Relaxed structures: F-43m CdTe(110) on P-4m2 AlInAs2(112) [zincblende (110)]

3 cells of CdTe(110) on 2 of AlInAs2(112), with [1-1-2] along [11-1]; the film is strained by +4.0% and +3.6% in the plane and −3.0% along its normal. The learned potential PET-MAD placed the film on the substrate, for up to three pairs of terminations. DFT then relaxed up to 6 Å on each side of the interface, with the rest of the substrate held and the rest of the film rigid, and the same atoms of each slab alone.

The strained slab of F-43m CdTe(110) alone (30 Cd and 30 Te atoms), relaxed in r2SCAN+rVV10:
60
Lattice="0 8.3105 0 -11.7091 0 0 0 0 33.6" pbc="T T F"
Te -2.122 1.748 6.61
Te -9.929 4.519 6.612
Te -6.026 7.288 6.611
Cd -11.161 2.118 7.367
Cd -7.259 4.888 7.371
Cd -3.356 7.658 7.367
Cd -6.958 0.315 8.907
Cd -3.054 3.085 8.906
Cd -10.862 5.856 8.907
Te -9.84 0.243 8.98
Te -5.937 3.014 8.979
Te -2.035 5.783 8.98
Cd -10.869 1.718 11.2
Te -2.046 1.656 11.199
Te -9.852 4.426 11.199
Cd -6.966 4.489 11.2
Te -5.949 7.196 11.199
Cd -3.063 7.259 11.2
Te -9.852 0.271 13.437
Cd -6.966 0.333 13.437
Te -5.949 3.041 13.437
Cd -3.063 3.103 13.437
Te -2.046 5.811 13.437
Cd -10.869 5.873 13.437
Cd -10.869 1.718 15.675
Te -2.046 1.656 15.675
Te -9.852 4.426 15.675
Cd -6.966 4.489 15.675
Te -5.949 7.196 15.675
Cd -3.063 7.259 15.675
Te -9.852 0.271 17.912
Cd -6.966 0.333 17.913
Te -5.949 3.041 17.912
Cd -3.063 3.103 17.913
Te -2.046 5.811 17.912
Cd -10.869 5.873 17.913
Cd -10.869 1.718 20.15
Te -2.046 1.656 20.15
Te -9.852 4.426 20.15
Cd -6.966 4.489 20.15
Te -5.949 7.196 20.15
Cd -3.063 7.259 20.15
Te -9.852 0.271 22.388
Cd -6.966 0.333 22.388
Te -5.949 3.041 22.388
Cd -3.063 3.103 22.388
Te -2.046 5.811 22.388
Cd -10.869 5.873 22.388
Te -2.036 1.629 24.617
Te -9.842 4.399 24.617
Te -5.939 7.169 24.617
Cd -10.864 1.697 24.687
Cd -6.961 4.467 24.687
Cd -3.058 7.237 24.687
Cd -7.259 0.731 26.236
Cd -3.356 3.501 26.236
Cd -11.162 6.271 26.236
Te -9.934 0.367 26.99
Te -6.031 3.137 26.99
Te -2.128 5.907 26.99
